Relaxed surfaces of Hf2IrAl3 (R-3m)

Miller indices refer to the conventional cell with roughly a = 5.2 Å, c = 12.7 Å. A slab's termination, or an adsorbate's site, needn't be the most stable one. Unless it was free, the lattice is the bulk crystal's, which may come from another functional.

A (10-11) slab (12 Al, 8 Hf and 4 Ir atoms), relaxed in r2SCAN with the first 12 atoms held:
24
Lattice="5.1819 0 0 -2.5491 4.5116 0 0 0 30.4543" pbc="T T F"
Al 0.042 1.488 11.759
Ir 2.633 1.488 11.759
Al 1.358 3.743 11.759
Hf -1.187 3.717 13.342
Al 1.358 2.231 13.889
Hf 3.904 0.746 14.436
Al 1.358 0.719 16.019
Ir 0.084 2.975 16.019
Al 2.675 2.975 16.019
Hf 3.995 0.693 17.601
Al -1.191 3.719 18.148
Hf 1.355 2.233 18.695
Al -1.181 2.205 7.412
Al 0.132 4.456 7.412
Ir -2.398 4.423 7.821
Hf 1.382 2.218 8.958
Al 3.842 0.782 9.648
Hf -1.277 3.769 10.134
Al -1.182 2.183 20.291
Ir -2.462 4.461 20.319
Al 0.15 4.467 20.291
Hf 1.408 2.202 21.791
Al 3.949 0.719 22.622
Hf -1.229 3.741 22.729

A (02-21) slab (30 Al, 20 Hf and 10 Ir atoms), relaxed in r2SCAN:
60
Lattice="5.2236 0 0 0 17.1233 0 0 0 26.1326" pbc="T T F"
Ir 0 17.043 8.056
Al 0 14.618 8.375
Al 1.279 2.057 8.493
Al 3.944 2.057 8.493
Hf 0 4.719 8.517
Al 2.612 6.322 8.493
Hf 2.612 13.102 8.542
Al 1.338 10.452 8.615
Al 3.886 10.452 8.615
Hf 2.612 16.331 8.858
Hf 0 7.751 9.033
Ir 2.612 3.911 9.623
Ir 0 12.411 9.66
Hf 0 17.111 10.541
Hf 2.612 8.542 10.591
Al 2.612 1.601 10.783
Al 1.323 5.835 10.834
Al 3.901 5.835 10.834
Al 1.298 14.338 10.827
Al 3.926 14.338 10.827
Al 0 10.126 10.856
Hf 0 3.15 11.157
Hf 2.612 11.677 11.212
Ir 2.612 16.342 11.81
Ir 0 7.776 11.954
Hf 2.612 3.873 12.759
Hf 0 12.414 12.812
Al 1.316 1.149 13.038
Al 3.907 1.149 13.038
Al 0 5.425 13.066
Al 1.316 9.702 13.094
Al 3.907 9.702 13.094
Al 2.612 13.987 13.066
Hf 0 15.56 13.32
Hf 2.612 6.978 13.373
Ir 0 3.075 14.178
Ir 2.612 11.632 14.322
Hf 2.612 16.297 14.921
Hf 0 7.701 14.975
Al 0 0.725 15.276
Al 1.323 5.016 15.299
Al 3.901 5.016 15.299
Al 2.612 9.25 15.35
Al 1.298 13.636 15.306
Al 3.926 13.636 15.306
Hf 2.612 2.308 15.542
Hf 0 10.863 15.592
Ir 2.612 6.939 16.51
Ir 0 15.563 16.473
Hf 0 3.1 17.1
Hf 2.612 11.643 17.275
Al 1.338 0.398 17.518
Al 3.886 0.398 17.518
Al 2.612 4.528 17.639
Hf 0 6.132 17.615
Al 1.279 8.794 17.639
Al 3.944 8.794 17.639
Hf 2.612 14.872 17.591
Al 0 13.356 17.758
Ir 0 10.931 18.076

A (11-20) slab (30 Al, 20 Hf and 10 Ir atoms), relaxed in r2SCAN:
60
Lattice="8.9512 0 0 3.0483 8.5185 0 0 0 28.059" pbc="T T F"
Al 8.293 4.451 7.602
Al 9.706 8.327 7.602
Al 7.475 2.13 8.644
Al 4.524 6.389 8.75
Hf 4.635 1.672 8.883
Hf 1.364 2.587 8.883
Hf 10.448 5.857 8.89
Hf 7.551 6.921 8.89
Ir 6.028 4.278 9.046
Ir 11.971 8.5 9.046
Al 2.329 0.024 9.945
Al 3.67 4.235 9.945
Al 6.663 0.044 10.149
Al 8.288 4.215 10.149
Hf 8.995 1.562 11.424
Al 3 2.13 11.388
Hf 5.956 2.697 11.424
Hf 6.05 5.855 11.391
Al 9 6.389 11.44
Hf 2.998 6.922 11.391
Ir 4.457 0.01 11.452
Ir 1.542 4.249 11.452
Al 3.772 4.267 12.702
Al 8.234 4.264 12.736
Al 5.276 8.51 12.702
Al 9.765 8.514 12.736
Ir 0.005 0.002 14.029
Hf 4.519 1.585 14.029
Al 7.475 2.13 14.029
Hf 1.481 2.674 14.029
Ir 5.995 4.257 14.029
Hf 10.521 5.835 14.029
Al 4.524 6.389 14.029
Hf 7.478 6.943 14.029
Al 8.234 4.264 15.323
Al 9.765 8.514 15.323
Al 3.772 4.267 15.357
Al 5.276 8.51 15.357
Ir 4.457 0.01 16.607
Hf 8.995 1.562 16.635
Hf 5.956 2.697 16.635
Ir 1.542 4.249 16.607
Al 9 6.389 16.619
Al 3 2.13 16.67
Hf 6.05 5.855 16.668
Hf 2.998 6.922 16.668
Al 6.663 0.044 17.91
Al 8.288 4.215 17.91
Al 2.329 0.024 18.114
Al 3.67 4.235 18.114
Ir 6.028 4.278 19.013
Ir 11.971 8.5 19.013
Hf 4.635 1.672 19.176
Hf 1.364 2.587 19.176
Hf 10.448 5.857 19.169
Hf 7.551 6.921 19.169
Al 4.524 6.389 19.309
Al 7.475 2.13 19.415
Al 8.293 4.451 20.457
Al 9.706 8.327 20.457

A (11-23) slab (30 Al, 20 Hf and 10 Ir atoms), relaxed in r2SCAN:
60
Lattice="5.1819 0 0 0.0837 17.312 0 0 0 26.0998" pbc="T T F"
Al 3.781 2.087 7.653
Al 0.23 3.865 8.475
Hf 3.876 6.691 8.476
Al 1.423 8.428 8.457
Al 2.779 12.448 8.491
Hf 1.379 15.288 8.484
Al 4.015 16.969 8.459
Ir 2.85 4.072 8.815
Hf 1.351 1.148 8.91
Ir 0.313 12.651 8.946
Hf 4.046 9.784 8.991
Al 1.343 5.947 9.686
Al 3.972 14.535 9.701
Hf 1.382 10.659 10.493
Hf 3.968 1.969 10.59
Ir 2.688 16.477 10.746
Al 1.343 3.539 10.821
Ir 5.211 7.846 10.753
Al 2.595 7.899 10.83
Al 5.257 16.527 10.815
Al 3.908 12.179 10.869
Hf 3.99 5.123 11.087
Hf 1.412 13.758 11.115
Al 1.389 1.149 11.907
Al 3.989 9.813 11.961
Hf 1.379 5.879 12.816
Hf 4.001 14.551 12.817
Ir 0.079 3.112 13.017
Al 2.664 3.137 13.043
Al 3.991 7.455 13.05
Al 1.442 16.111 13.05
Al 0.136 11.773 13.057
Ir 2.721 11.797 13.082
Hf 3.981 0.359 13.283
Hf 1.421 9.031 13.284
Al 3.993 5.097 14.139
Al 1.411 13.761 14.193
Hf 1.389 1.152 14.985
Hf 3.992 9.787 15.013
Al 4.074 2.731 15.231
Al 0.205 7.011 15.27
Ir 2.771 7.063 15.347
Al 1.457 11.371 15.279
Al 2.809 15.694 15.285
Ir 0.196 15.744 15.354
Hf 4.014 12.941 15.51
Hf 1.418 4.251 15.606
Al 4.01 0.375 16.399
Al 1.457 8.963 16.414
Hf 3.937 5.125 17.109
Ir 2.487 2.258 17.154
Hf 1.449 13.761 17.189
Ir 5.132 10.837 17.285
Al 0.021 2.462 17.609
Al 1.377 6.482 17.643
Hf 4.106 8.218 17.624
Al 2.57 11.044 17.625
Al 4.051 15.252 17.64
Hf 1.505 16.933 17.615
Al 4.201 12.823 18.446

A (01-12) slab (24 Al, 16 Hf and 8 Ir atoms), relaxed in r2SCAN with the first 22 atoms held:
48
Lattice="7.3579 0 0 0.0589 7.3576 0 0 0 29.7148" pbc="T T F"
Al 0.088 1.765 12.073
Al 1.943 3.605 12.073
Al 3.797 5.444 12.073
Al 5.651 7.283 12.073
Hf 4.726 2.653 12.968
Hf 1.077 6.331 12.968
Al 1.943 1.75 13.913
Ir 0.118 3.59 13.913
Al 5.651 5.429 13.913
Ir 3.826 7.269 13.913
Hf 6.517 0.848 14.857
Hf 2.867 4.527 14.857
Al 3.797 1.735 15.752
Al 5.651 3.575 15.752
Al 0.147 5.414 15.752
Al 2.002 7.254 15.752
Hf 1.077 2.623 16.647
Hf 4.785 6.302 16.647
Al 5.651 1.721 17.591
Ir 3.826 3.56 17.591
Al 2.002 5.399 17.591
Ir 0.177 7.239 17.591
Hf 2.87 4.524 7.801
Al 3.628 1.852 8.326
Al 5.536 3.744 8.326
Al 0.127 5.395 8.399
Al 2.021 7.274 8.399
Hf 0.974 2.649 9.342
Hf 4.76 6.405 9.342
Al 5.591 1.781 10.15
Ir 0.124 7.292 10.178
Ir 3.767 3.62 10.27
Al 1.924 5.477 10.294
Hf 2.854 0.893 11.17
Hf 6.501 4.511 11.17
Hf 2.902 0.797 18.547
Hf 6.596 4.462 18.547
Al 0.224 1.623 19.367
Al 5.792 7.146 19.367
Al 1.94 3.552 19.481
Al 3.849 5.446 19.481
Hf 4.663 2.716 20.329
Hf 1.102 6.306 20.426
Ir 3.936 0.255 21.023
Ir 7.13 3.424 21.023
Al 1.888 1.625 21.435
Al 5.777 5.483 21.435
Hf 6.473 0.892 21.967

A (10-14) slab (15 Al, 10 Hf and 5 Ir atoms), relaxed in r2SCAN with the first 8 atoms held:
30
Lattice="5.2236 0 0 0 7.3579 0 0 0 27.954" pbc="T T F"
Al 2.612 3.561 12.682
Ir 0 7.24 12.682
Hf 2.612 6.281 13.942
Al 1.306 1.707 13.977
Al 3.918 1.707 13.977
Hf 0 4.491 14.012
Ir 2.612 3.532 15.272
Al 0 7.211 15.272
Al 2.612 3.935 7.589
Al 1.321 1.861 8.741
Al 3.902 1.861 8.741
Hf 0 4.482 8.838
Hf 2.612 6.382 8.862
Al 0 7.258 9.972
Ir 2.612 3.543 10.205
Hf 2.612 0.828 11.376
Hf 0 2.636 11.352
Al 1.305 5.431 11.363
Al 3.919 5.431 11.363
Hf 0 2.59 16.533
Al 1.302 5.346 16.539
Al 3.922 5.346 16.539
Hf 2.612 0.747 16.58
Al 2.612 3.394 17.762
Ir 0 7.04 18.063
Hf 2.612 6.244 19.057
Al 1.293 1.606 19.177
Al 3.93 1.606 19.177
Hf 0 4.394 19.167
Ir 2.612 3.903 20.115

A (12-32) slab (42 Al, 28 Hf and 14 Ir atoms), relaxed in r2SCAN:
84
Lattice="8.9512 0 0 -3.0483 13.4799 0 0 0 26.5535" pbc="T T F"
Al 3.804 12.22 7.558
Al -1.047 12.42 7.552
Hf 5.983 10.428 8.098
Hf 3.079 3.813 8.176
Al 6.04 3.644 8.334
Al -0.005 10.227 8.302
Ir 0.006 0.035 8.624
Hf -0.049 2.876 8.793
Hf 2.976 9.772 8.823
Al 2.31 1.086 8.949
Ir 3.049 6.648 8.851
Al 6.592 1.025 8.999
Al 5.222 7.767 8.962
Al 0.739 7.749 9.07
Hf 1.44 12.529 9.501
Hf 7.445 5.797 9.63
Al 1.279 5.288 9.846
Ir 4.455 2.176 9.896
Ir -1.506 8.737 9.852
Al 4.335 12.139 10.036
Hf 4.503 5.102 10.449
Hf -1.543 11.848 10.433
Al 2.205 3.024 10.832
Al 6.725 3.025 10.776
Al 0.693 9.774 10.779
Al 5.222 9.773 10.81
Hf 0.012 1 11.203
Hf 2.965 7.752 11.204
Al 3.033 0.691 11.566
Ir 0 4.025 11.635
Al 5.975 7.437 11.601
Ir 2.942 10.737 11.628
Hf 5.959 0.34 12.073
Hf -0.027 7.057 12.055
Al 6.733 5.07 12.45
Al 0.734 11.813 12.42
Al 2.225 5.051 12.469
Al 5.175 11.783 12.473
Hf 4.501 3.056 12.857
Hf -1.496 9.775 12.862
Al 7.475 2.703 13.277
Ir 4.475 6.074 13.288
Al 1.476 9.443 13.277
Ir -1.523 12.811 13.265
Hf 1.499 2.349 13.696
Hf 4.448 9.111 13.691
Al 8.218 0.335 14.104
Al 3.775 0.354 14.085
Al 2.218 7.072 14.133
Al 6.728 7.102 14.081
Hf 0.041 5.065 14.48
Hf 2.978 11.828 14.498
Ir 6 1.381 14.919
Ir 0.01 8.148 14.925
Al 2.967 4.714 14.988
Al 5.928 11.448 14.952
Hf -0.014 11.133 15.349
Hf 5.988 4.405 15.35
Al 3.794 2.381 15.721
Al 6.681 9.112 15.744
Al 8.226 2.38 15.778
Al 2.258 9.111 15.775
Hf 1.497 0.303 16.104
Hf 4.494 7.037 16.121
Al -1.383 6.746 16.518
Al 4.721 0.117 16.707
Ir 1.545 3.229 16.657
Ir 4.458 10.148 16.702
Hf 4.457 13.088 16.923
Hf 1.512 6.356 17.052
Al 2.212 11.136 17.483
Al 3.69 4.32 17.604
Al -0.592 4.38 17.554
Al -2.271 11.118 17.592
Hf -0.024 9.113 17.731
Ir -0.098 12.237 17.703
Hf 6.049 2.529 17.761
Ir 5.993 5.371 17.929
Al -0.04 1.761 18.219
Al 2.957 8.658 18.252
Hf 2.921 1.592 18.377
Hf 5.92 8.457 18.455
Al 3.998 6.465 19.001
Al -0.853 6.665 18.995

A (21-31) slab (42 Al, 28 Hf and 14 Ir atoms), relaxed in r2SCAN:
84
Lattice="5.1819 0 0 -0.251 22.6819 0 0 0 26.8607" pbc="T T F"
Al 3.706 5.063 7.641
Hf 3.868 0.3 8.041
Hf 1.173 11.468 7.987
Al 1.226 8.441 8.249
Al 2.432 14.275 8.245
Al 0.143 3.009 8.261
Al 3.679 19.901 8.283
Ir 2.734 2.782 8.582
Ir -0.153 14.165 8.693
Hf 1.239 5.619 9.028
Hf 3.715 17.066 9.044
Al 3.69 12.153 9.063
Al 1.249 0.891 9.219
Hf 3.777 7.389 9.394
Hf 1.046 18.96 9.448
Al 1.138 16.017 9.783
Al 4.929 10.001 10.013
Ir 2.348 10.187 9.987
Al 3.932 4.448 10.1
Al 2.286 21.451 10.108
Ir 4.874 21.566 10.068
Hf 1.063 12.81 10.639
Hf 3.834 1.493 10.761
Al 1.189 8.006 10.838
Al 3.644 19.417 10.877
Hf 3.725 14.667 11.025
Hf 1.302 3.277 11.197
Al 2.519 5.94 11.742
Al 3.723 11.599 11.685
Al -0.154 17.35 11.685
Ir 2.429 17.272 11.689
Al 1.284 0.288 11.813
Ir 5.11 5.949 11.791
Hf 3.755 8.592 12.357
Hf 1.036 19.971 12.404
Al 1.11 15.227 12.493
Al 3.846 3.867 12.644
Hf 1.168 10.426 12.725
Hf 3.634 21.781 12.864
Ir 5 13.121 13.347
Al 1.191 7.446 13.43
Al 2.412 13.12 13.355
Al 3.656 18.787 13.43
Ir 2.564 1.77 13.514
Al 5.152 1.771 13.506
Hf 3.679 15.793 13.996
Hf 1.214 4.465 14.136
Al 3.717 11.025 14.216
Al 1.021 22.346 14.367
Hf 3.808 6.3 14.504
Hf 1.094 17.603 14.456
Al 1.098 14.604 15.047
Ir 2.454 8.943 15.07
Al 5.045 8.951 15.119
Al 3.84 3.293 15.176
Al 2.285 20.224 15.176
Ir 4.884 20.301 15.172
Hf 1.079 11.615 15.664
Hf 3.839 0.225 15.835
Al 1.192 6.886 16.023
Al 3.669 18.157 15.984
Hf 3.729 13.398 16.1
Hf 1.319 2.081 16.222
Al 2.634 4.891 16.847
Al 3.632 10.444 16.761
Ir 2.439 16.007 16.793
Al -0.156 16.122 16.752
Ir 0.034 4.705 16.874
Al 0.993 21.556 17.078
Hf 1.085 18.614 17.413
Hf 3.786 7.503 17.466
Al 1.133 14.001 17.641
Al 3.873 2.739 17.798
Hf 1.143 9.273 17.833
Hf 3.597 20.508 17.817
Ir 2.534 0.727 18.168
Ir 4.829 12.11 18.279
Al 5.132 0.616 18.616
Al 1.156 6.451 18.612
Al 2.239 11.883 18.599
Al 3.634 17.673 18.578
Hf 3.695 14.591 18.82
Hf 1.209 3.423 18.874
Al 3.858 9.829 19.22

A (01-15) slab (30 Al, 20 Hf and 10 Ir atoms), relaxed in r2SCAN:
60
Lattice="9.0235 0 0 -3.0239 10 0 0 0 26.0351" pbc="T T F"
Al 2.404 3.457 7.611
Hf 6.544 2.158 8.421
Hf 5.138 6.819 8.439
Al 0.021 4.111 8.542
Al 0.769 1.583 8.556
Ir 4.463 4.071 8.691
Al -0.747 6.65 8.665
Al -1.488 9.069 8.684
Ir 2.658 8.988 8.807
Hf 3.733 1.124 8.913
Hf 2.22 6.136 8.917
Al 5.113 9.724 9.533
Al 6.735 4.767 9.688
Hf 2.171 3.38 10.541
Hf 0.727 8.41 10.516
Ir 1.341 0.468 10.833
Al 5.969 0.456 10.826
Al 5.187 2.939 10.846
Ir -0.082 5.38 10.815
Al 3.717 7.927 10.831
Al 4.44 5.426 10.851
Hf 8.176 2.46 11.016
Hf 6.648 7.475 11.033
Al 3.65 1.101 11.918
Al 2.154 6.111 11.926
Hf 6.654 4.74 12.733
Hf 5.148 9.744 12.7
Al 1.4 1.79 13.047
Ir 5.903 1.796 13.008
Al 0.636 4.285 13.018
Al -0.128 6.78 12.988
Ir 4.392 6.774 13.028
Al -0.876 9.285 13.018
Hf 3.642 3.83 13.302
Hf 2.123 8.826 13.336
Al 8.141 2.46 14.109
Al 6.645 7.469 14.118
Hf 3.648 1.096 15.002
Hf 2.119 6.11 15.02
Al 6.578 0.643 15.204
Al 5.855 3.144 15.185
Ir 1.354 3.191 15.22
Al 5.109 5.631 15.189
Ir -0.07 8.103 15.202
Al 4.326 8.114 15.209
Hf 0.545 0.16 15.519
Hf -0.899 5.19 15.494
Al 3.56 3.803 16.347
Al 2.158 8.847 16.502
Hf 8.076 2.435 17.118
Hf 6.562 7.446 17.122
Ir 4.613 9.583 17.228
Ir 5.832 4.499 17.345
Al 2.019 1.92 17.37
Al -0.264 9.502 17.352
Al 1.251 4.459 17.493
Al 0.502 6.987 17.48
Hf 5.157 1.751 17.597
Hf 3.751 6.412 17.615
Al -1.132 5.113 18.424
